Relaxed structures: amorphous Si46Ba22Al16Zr16 oxide

A learned potential made each cell by melting and quenching, and DFT then relaxed it at 0 K.

A cell of the glass, with its volume free (Al6Ba8O63Si17Zr6), relaxed in r2SCAN+rVV10:
100
Lattice="11.5028 0 0 0 11.5028 0 0 0 11.5028" pbc="T T T"
Si 2.522 1.371 0.046
O 6.518 2.06 0.059
Zr 8.492 3.033 0.083
O 4.127 1.246 0.411
O 5.723 8.413 0.871
O 7.145 4.263 0.976
Zr 5.277 3.628 1.094
Si 6.363 9.837 1.166
O 9.695 7.866 1.281
O 8.011 9.748 1.284
Si 3.453 6.107 1.359
O 2.419 4.853 1.453
O 1.967 1.778 1.552
Ba 11.308 11.425 1.656
O 4.957 5.659 1.753
O 9.591 2.877 1.878
O 0.984 8.945 2.038
Si 8.881 8.815 2.321
O 3.072 7.36 2.353
O 4.272 2.811 2.634
Ba 0.065 4.59 2.582
O 5.865 10.393 2.585
O 7.725 1.268 2.887
Si 2.966 1.934 2.893
Si 1.898 8.25 3.112
Si 9.034 2.142 3.24
O 3.438 0.396 3.298
O 8.058 7.788 3.28
O 9.73 9.807 3.263
Ba 5.413 7.821 3.632
O 10.304 1.254 3.778
O 2.832 9.343 3.927
O 1.961 2.545 3.979
Zr 6.451 0.172 4.063
O 1.064 11.297 4.112
O 1.237 7.18 4.182
Si 2.601 10.924 4.294
O 8.724 3.174 4.449
O 10.057 5.76 4.439
Al 8.913 7.081 4.686
O 5.464 1.689 4.858
Al 11.388 0.681 5.029
Al 9.369 10.074 4.998
O 5.398 10.118 5.122
O 7.974 11.122 5.194
Al 9.052 4.609 5.321
O 1.368 4.737 5.273
Si 1.779 6.271 5.441
O 7.812 5.916 5.487
O 3.427 6.498 5.5
Al 1.681 3.037 5.632
O 9.308 8.447 5.67
O 10.582 10.926 5.938
O 3.084 11.147 5.863
O 0.377 1.944 6.15
Si 4.375 10.207 6.325
Zr 4.972 2.676 6.439
O 5.728 4.42 6.566
O 2.994 2.69 6.747
O 5.748 7.204 6.66
O 3.672 8.804 6.675
Si 4.164 7.271 6.771
Al 6.736 5.782 6.867
O 1.216 6.85 6.861
O 9.231 4.045 6.977
Ba 8.962 1.358 7.105
O 6.309 1.576 7.497
O 5.028 10.756 7.691
Ba 10.641 8.634 7.859
O 3.576 6.712 8.155
Si 6.046 0.282 8.424
Ba 1.407 0.873 8.42
O 7.649 5.625 8.381
Si 1.943 6.828 8.375
Si 8.903 4.56 8.492
O 10.358 11.275 8.818
O 7.465 11.213 8.919
O 10.254 5.343 9.015
O 1.468 8.214 9.001
O 1.63 5.444 9.123
O 8.597 3.287 9.461
O 5.081 0.833 9.611
O 8.817 8.589 10.23
Zr 9.105 10.898 10.214
O 2.168 2.522 10.465
Si 10.629 5.479 10.616
Zr 2.346 4.596 10.783
O 11.001 7.088 10.753
O 1.871 0.012 11.03
O 4.358 4.095 10.959
Ba 6.845 6.497 11.069
Si 5.515 0.879 11.158
O 10.763 9.782 11.218
O 9.194 1.023 11.295
O 0.306 4.608 11.286
O 3.215 6.547 11.311
Si 10.063 8.321 11.254
Ba 2.295 8.972 11.257
O 9.286 5.055 11.405
O 6.097 10.917 11.486

A cell of the glass, with its volume free (Al6Ba8O63Si17Zr6), relaxed in r2SCAN+rVV10:
100
Lattice="11.3776 0 0 0 11.3776 0 0 0 11.3776" pbc="T T T"
Al 10.536 11.113 0.168
O 5.98 6.858 0.273
Ba 4.262 4.251 0.351
O 7.141 9.222 0.533
O 6.729 3.433 0.562
O 10.926 6.522 0.879
Ba 1.63 8.77 0.869
Al 0.571 2.04 0.981
O 2.281 2.306 0.982
Si 4.658 7.597 0.97
O 10.425 9.496 0.955
Zr 3.466 0.704 1.111
Si 9.352 6.626 1.076
O 3.413 6.606 1.209
O 8.492 5.319 1.483
O 11.265 0.518 1.66
Si 7.57 4.044 1.801
O 7.024 0.61 1.939
O 4.715 2.141 2.028
O 11.289 3.267 2.032
O 8.652 2.808 2.089
O 8.969 7.742 2.28
Zr 6.521 9.838 2.308
O 5.184 8.298 2.356
Si 10.072 8.935 2.426
O 2.363 10.904 2.4
O 4.911 11.093 2.72
Si 5.724 1.161 2.797
Ba 1.286 5.528 2.819
Si 10.014 2.954 2.971
O 6.623 4.268 3.095
O 0.063 8.439 3.13
Al 10.72 0.139 3.295
O 9.455 10.234 3.303
O 10.217 1.671 3.935
O 9.89 4.278 3.917
Si 2.237 10.872 4.038
O 3.657 5.452 4.195
O 6.939 9.502 4.197
O 6.121 1.644 4.27
O 0.588 10.925 4.385
Al 6.303 3.381 4.576
O 2.581 9.395 4.677
O 2.878 0.719 4.837
O 0.89 6.647 4.996
Ba 5.148 7.515 5.097
Zr 0.636 8.639 5.21
Si 9.166 4.331 5.359
O 7.778 3.543 5.517
Zr 8.384 9.986 5.519
Si 3.623 4.627 5.562
O 4.93 3.65 5.676
O 8.977 5.907 5.737
O 10.141 9.199 5.838
O 2.132 4.108 5.996
Ba 4.831 0.109 6.26
Ba 0.859 1.682 6.467
O 10.246 3.718 6.46
O 8.06 0.229 6.563
O 3.756 5.84 6.779
O 6.948 9.087 6.827
Zr 1.448 6.085 6.89
O 6.567 6.054 6.875
Si 8.113 6.143 7.116
O 1.184 8.076 7.061
Si 10.217 4.471 7.931
O 11.088 5.798 7.851
O 8.672 7.464 7.876
Ba 6.341 3.594 8.128
O 8.657 4.915 8.136
Si 7.658 8.708 8.235
O 1.715 0.244 8.255
Al 8.433 0.19 8.297
O 4.762 1.572 8.374
O 9.854 1.145 8.546
Si 3.855 6.14 8.482
O 4.357 7.665 8.512
O 8.696 9.873 8.664
O 2.261 6.055 8.8
O 10.85 3.486 9.015
O 4.896 10.41 9.004
Ba 10.953 8.127 9.184
O 7.024 0.725 9.299
O 4.685 5.043 9.288
Si 5.339 0.521 9.428
O 6.777 8.229 9.498
O 2.255 9.259 9.509
Al 4.005 8.997 9.556
Si 1.68 10.804 9.604
Si 10.086 2.219 9.731
O 8.67 2.737 10.299
O 0.197 10.488 10.264
O 11.132 1.701 10.855
O 2.553 11.361 10.894
O 5.246 0.892 11.037
Si 7.137 7.869 11.035
O 8.613 7.176 11.068
O 8.901 0.222 11.31
O 4.222 8.783 11.313
Zr 7.451 1.467 11.371

A cell of the glass, with its volume free (Al6Ba8O63Si17Zr6), relaxed in r2SCAN+rVV10:
100
Lattice="11.2462 0 0 0 11.2462 0 0 0 11.2462" pbc="T T T"
Si 5.539 5.309 0.111
O 0.502 10.342 0.103
Si 3.282 3.153 0.212
O 0.423 7.543 0.329
O 3.913 1.626 0.36
Si 7.41 2.63 0.366
O 4.372 6.469 0.518
O 8.977 2.664 0.768
O 9.194 7.691 1.046
O 9.07 10.307 1.034
Si 10.253 3.636 1.132
Zr 10.593 9.217 1.401
O 9.798 5.138 1.61
O 6.653 2.277 1.749
O 2.67 3.588 1.661
Si 3.959 0.833 1.805
O 6.078 5.185 1.785
O 4.998 10.876 1.778
O 2.415 0.428 2.053
O 11.047 2.852 2.24
O 5.743 8.163 2.308
O 1.957 9.14 2.384
Zr 4.54 6.535 2.549
O 2.522 6.579 2.638
Ba 9.151 0.891 2.817
O 11.226 10.666 2.859
O 4.255 2.006 2.979
Ba 8.153 6.652 2.969
Si 1.574 10.668 2.998
Al 5.529 9.765 3.068
Si 3.185 3.302 3.195
Zr 6.193 3.407 3.28
O 0.048 7.453 3.289
Si 1.644 7.758 3.255
O 4.377 4.412 3.571
O 7.149 10.325 3.564
O 8.062 4.042 3.903
O 9.327 8.918 4.231
Ba 11.109 4.406 4.252
O 2.195 3.262 4.416
O 4.436 9.69 4.357
O 2.003 10.885 4.54
O 4.47 7.006 4.578
Si 7.921 9.512 4.719
O 1.898 8.168 4.814
O 6.68 2.348 4.963
O 6.941 8.268 5.133
O 9.522 2.181 5.189
O 9.389 6.327 5.201
Al 2.98 9.56 5.236
Si 8.165 3.018 5.28
Zr 10.848 7.881 5.391
O 6.408 5.849 5.546
Si 5.684 7.335 5.564
Al 8.077 5.693 6.098
O 8.213 10.389 6.052
Ba 3.955 4.653 6.339
O 0.638 6.18 6.357
O 0.172 9.505 6.399
Ba 0.689 0.817 6.521
O 8.179 4.017 6.57
O 3.295 9.744 6.941
O 5.122 7.813 7.021
O 5.819 10.41 7.209
O 9.94 7.865 7.428
Si 7.43 10.365 7.46
O 2.972 2.586 7.714
O 7.819 6.371 7.696
Si 4.665 9.284 7.67
Si 0.795 6.13 7.968
Al 0.067 9.025 8.115
O 7.819 0.453 8.24
O 5.764 3.732 8.158
O 0.438 2.936 8.321
O 2.042 5.036 8.312
O 7.68 8.971 8.299
Si 8.651 7.636 8.354
Si 1.964 3.395 8.646
O 1.134 7.61 8.567
Ba 4.983 1.305 8.841
O 10.761 5.501 8.812
O 0.93 10.582 8.751
Zr 7.202 4.662 8.888
O 8.84 3.183 9.097
Al 10.481 3.791 9.229
O 4.635 9.373 9.266
Al 8.632 1.417 9.426
O 10.127 9.461 9.444
O 8.793 7.071 9.849
O 10.21 0.877 9.86
Si 11.042 10.732 9.943
O 6.189 6.052 10.049
O 2.237 3.139 10.24
O 7.236 1.44 10.539
Ba 2.652 8.498 10.707
O 10.845 4.116 10.92
O 4.529 4.041 11.018
O 7.007 4.058 10.974
Ba 7.171 8.987 11.106
Zr 10.232 6.38 11.162

A cell of the glass, with its volume free (Al6Ba8O63Si17Zr6), relaxed in r2SCAN+rVV10:
100
Lattice="11.4131 0 0 0 11.4131 0 0 0 11.4131" pbc="T T T"
O 4.598 8.848 0.062
Si 5.723 10.042 0.105
O 9.712 8.337 0.26
O 4.096 4.389 0.465
O 10.572 4.078 0.587
O 7.2 9.482 0.552
O 0.174 10.435 0.657
Al 9.706 2.54 0.905
Ba 8.382 5.96 0.94
Zr 0.744 0.831 1.164
O 2.548 7.845 1.208
O 0.95 5.894 1.274
O 5.179 11.057 1.287
O 5 6.673 1.409
Si 4.161 8.048 1.412
O 8.17 3.075 1.467
Al 10.541 9.314 1.47
Si 0.278 4.455 1.677
Si 4.769 5.078 1.728
O 1.465 3.35 1.797
O 10.562 1.694 2.141
O 6.196 4.429 2.126
Si 1.322 7.239 2.155
Al 7.862 9.249 2.331
O 0.054 8.159 2.364
O 9.37 10.129 2.466
O 1.86 0.148 2.697
O 8.119 7.611 2.749
O 4.499 8.951 2.692
Si 7.218 3.308 2.768
Si 5.221 10.418 2.817
Al 2.718 3.64 2.997
O 3.792 5.011 3.032
O 3.586 2.178 3.171
O 11.002 4.666 3.164
O 6.737 10.259 3.278
O 6.777 1.981 3.509
Si 2.968 0.77 3.639
O 1.883 6.938 3.611
O 8.019 4.224 3.937
O 4.294 11.239 3.858
Ba 9.186 0.721 4.14
O 1.862 4.263 4.444
Si 0.216 4.147 4.609
O 0.053 2.511 4.741
Ba 9.591 7.077 4.84
Zr 2.949 6.119 5.025
O 4.747 7.016 4.988
O 2.389 1.03 5.145
O 5.762 4.258 5.491
Si 7.402 4.26 5.462
Ba 5.428 1.413 5.74
Si 0.996 1.616 5.758
O 11.061 4.995 5.804
O 6.743 8.791 5.836
O 11.41 0.403 6.077
Si 5.348 7.984 6.153
O 7.79 2.898 6.317
O 7.898 5.558 6.277
O 9.112 10.068 6.309
O 2.372 7.36 6.41
O 4.258 9.105 6.619
O 11.156 8.193 6.742
O 3.433 4.729 6.768
O 1.476 2.677 6.91
Al 5.189 5.102 6.927
Si 7.655 9.66 6.911
Zr 11.095 10.178 7.244
O 5.639 6.831 7.317
Si 2.828 8.63 7.341
O 1.723 9.857 7.395
O 6.882 11.038 7.377
Si 2.848 3.357 7.608
O 4.042 2.311 7.684
O 9.55 6.589 7.968
Si 10.859 7.5 8.2
O 7.753 8.663 8.194
O 6.12 4.592 8.311
Zr 7.621 3.114 8.376
Ba 11.039 4.25 8.401
Zr 7.596 6.31 8.367
O 9.323 1.947 8.551
O 3.138 8.228 8.853
O 11.073 11.404 8.92
O 2.325 3.877 9.035
O 0.542 6.64 8.969
O 10.432 8.893 9.018
Al 6.902 0.098 9.073
O 6.552 1.766 9.32
O 8.483 4.62 9.291
Si 9.824 0.784 9.557
O 8.542 11.095 9.726
Ba 2.773 6.124 10.14
Ba 1.835 10.029 10.147
O 5.746 10.699 10.074
O 7.622 7.167 10.209
Zr 8.614 8.906 10.194
Ba 4.115 2.249 10.482
O 10.157 1.472 10.987
O 2.02 0.993 11.133

A cell of the glass, with its volume free (Al6Ba9O64Si17Zr6), relaxed in r2SCAN+rVV10:
102
Lattice="11.6407 0 0 0 11.6407 0 0 0 11.6407" pbc="T T T"
Si 4.298 4.649 0.115
O 3.113 9.772 0.205
Si 3.689 11.287 0.169
O 5.325 11.34 0.207
O 3.483 6.023 0.306
O 5.326 8.074 0.262
O 8.45 3.579 0.407
Ba 0.713 1.541 0.519
O 7.896 0.811 0.746
Si 9.849 4.446 0.809
O 7.69 7.471 1.143
O 10.306 7.766 1.339
O 10.863 3.392 1.386
O 3.073 0.359 1.511
O 4.121 3.795 1.506
Al 7.988 2.306 1.638
Si 6.119 7.666 1.599
O 9.192 5.424 1.95
O 6.3 2.503 2.021
Si 9.028 7.045 1.956
O 11.141 11.14 2.11
O 5.6 6.224 2.181
Ba 1.004 8.928 2.274
Si 4.998 3.112 2.687
Ba 6.116 11.27 2.684
O 0.68 6.373 2.904
O 6.071 8.625 2.917
Al 2.938 0.843 3.152
O 8.683 2.459 3.277
O 1.383 1.636 3.354
O 4.131 2.037 3.514
Si 4.87 5.806 3.538
Si 10.343 10.986 3.463
O 3.286 5.92 3.563
O 8.876 7.223 3.565
O 8.823 11.56 3.653
O 5.278 4.262 3.864
O 10.257 9.409 3.925
Si 1.753 6.302 4.087
Ba 10.54 4.922 4.182
O 3.145 11.116 4.172
Si 8.259 1.32 4.361
O 1.886 7.857 4.602
O 11.22 0.045 4.688
Si 0.58 1.327 4.701
Si 9.239 8.37 4.661
O 6.744 1.1 4.753
O 5.516 6.729 4.761
Al 6.157 8.544 4.78
O 5.356 10.102 4.992
O 11.251 2.583 5.115
O 7.847 9.049 5.067
O 1.329 5.194 5.183
Si 3.941 10.723 5.54
O 8.97 1.45 5.847
Ba 3.063 3.539 5.835
O 10.004 7.595 5.867
O 1.526 1.083 5.982
Al 1.823 8.609 6.149
Si 10.206 2.372 6.389
O 0.375 9.635 6.381
O 3.182 9.601 6.389
Si 5.247 6.667 6.471
O 4.3 0.292 6.578
O 3.667 6.401 6.641
O 9.622 3.816 6.733
O 5.897 8.13 6.667
Ba 6.973 10.86 6.967
O 6.049 5.509 7.215
Zr 0.439 11.468 7.306
Ba 7.115 3.327 7.502
O 1.297 7.536 7.462
O 10.9 1.559 7.588
Zr 10.849 8.304 7.551
Al 2.635 6.544 8.072
O 3.316 2.579 8.329
O 8.785 8.798 8.279
O 1.929 11.274 8.428
O 2.148 4.919 8.546
O 10.712 10.316 8.5
Zr 3.692 0.596 8.584
Ba 10.868 4.395 8.947
O 5.567 0.045 9.041
O 10.879 7.009 9.063
O 3.614 7.378 9.286
Si 2.496 3.554 9.409
O 8.005 4.768 9.438
Ba 6.848 7.022 9.378
Si 9.36 9.886 9.373
O 8.293 11.073 9.607
O 1.127 2.932 9.95
O 6.839 2.337 10.086
O 3.17 0.536 10.576
O 3.571 3.793 10.591
Zr 6.852 0.459 10.675
Al 7.237 3.918 10.733
O 9.872 9.122 10.691
Zr 10.987 7.448 11.05
Zr 3.317 7.825 11.157
O 5.852 4.834 11.296
O 10.36 5.452 11.287
O 1.234 7.806 11.383

A cell of the glass, with its volume free (Al6Ba8O63Si17Zr6), relaxed in r2SCAN+rVV10:
100
Lattice="11.3897 0 0 0 11.3897 0 0 0 11.3897" pbc="T T T"
Si 10.577 7.259 0.132
O 4.57 3.205 0.313
O 2.233 1.872 0.485
O 11.352 3.643 0.486
O 0.438 6.335 0.648
Zr 0.075 1.51 0.714
Ba 8.545 3.754 0.794
Si 1.039 4.826 0.872
O 9.927 8.131 1.394
Ba 3.966 9.053 1.408
O 1.094 9.279 1.422
Zr 7.7 8.3 1.552
O 6.705 10.057 1.655
O 6.109 4.549 1.776
O 5.862 7.332 1.828
O 4.007 0.248 1.913
Si 2.893 1.378 1.922
O 8.092 6.166 1.902
O 10.424 10.906 2.039
O 9.972 1.941 2.122
O 6.375 1.778 2.186
Al 5.268 3.11 2.265
Al 10.985 9.269 2.318
O 1.426 4.666 2.401
Si 6.566 5.958 2.352
O 3.513 2.768 2.579
O 1.454 1.118 2.698
Zr 6.28 0.069 3.081
Si 9.774 0.622 3.062
Al 2.699 4.145 3.381
O 8.328 0.187 3.606
O 8.183 8.309 3.631
O 3.715 5.481 3.785
O 4.867 9.836 3.84
O 6.336 5.963 3.983
O 10.783 8.748 3.965
O 5.338 3.522 4.145
O 10.767 0.755 4.384
O 9.887 6.217 4.389
Si 9.516 7.822 4.366
Si 5.084 5.071 4.57
O 3.186 0.342 4.801
O 2.212 3.214 4.828
Zr 1.338 1.05 4.868
Si 3.774 10.2 4.977
O 6.029 0.637 5.181
O 2.544 9.16 5.155
O 11.383 4.239 5.448
Si 10.172 5.269 5.664
Ba 6.364 7.891 5.778
O 9.128 8.093 5.958
O 8.883 4.374 6.082
Si 1.371 3.754 6.157
O 5.014 5.335 6.154
Ba 9.583 10.84 6.259
O 4.62 10.164 6.406
Ba 4.563 2.697 6.474
O 1.133 11.069 6.468
Si 5.951 11.14 6.527
Al 1.542 9.307 6.608
O 1.16 2.195 6.71
O 7.199 10.176 6.789
O 10.607 6.182 6.96
O 11.333 8.725 7.044
O 2.02 4.69 7.233
Si 10.095 7.725 7.268
O 7.143 2.939 7.459
Si 8.53 3.743 7.542
O 5.7 0.681 7.871
O 2.521 8.684 7.946
O 9.728 2.668 8.024
O 6.501 7.23 8.301
Zr 1.336 0.858 8.387
O 10.784 0.361 8.515
Ba 4.091 6.247 8.47
O 9.188 7.833 8.551
Al 6.846 1.717 8.68
O 8.647 4.845 8.687
O 2.89 11.131 8.828
O 8.253 0.708 8.917
Si 9.699 1.393 9.107
Ba 0.03 4.673 9.231
Si 3.155 9.553 9.173
O 4.234 3.579 9.331
Ba 6.943 9.789 9.433
O 1.688 2.448 9.46
Zr 7.751 6.494 9.583
O 4.593 9.057 9.618
O 6.61 2.518 10.187
O 6.242 5.121 10.324
Si 5.485 3.68 10.418
O 10.026 1.859 10.604
O 11.19 8.508 10.628
O 2.29 9.257 10.553
Al 2.947 3.102 10.655
O 9.65 6.198 10.758
O 7.623 7.992 10.981
O 0.525 11.186 10.984
O 2.192 4.67 11.106
Si 0.866 9.613 11.22
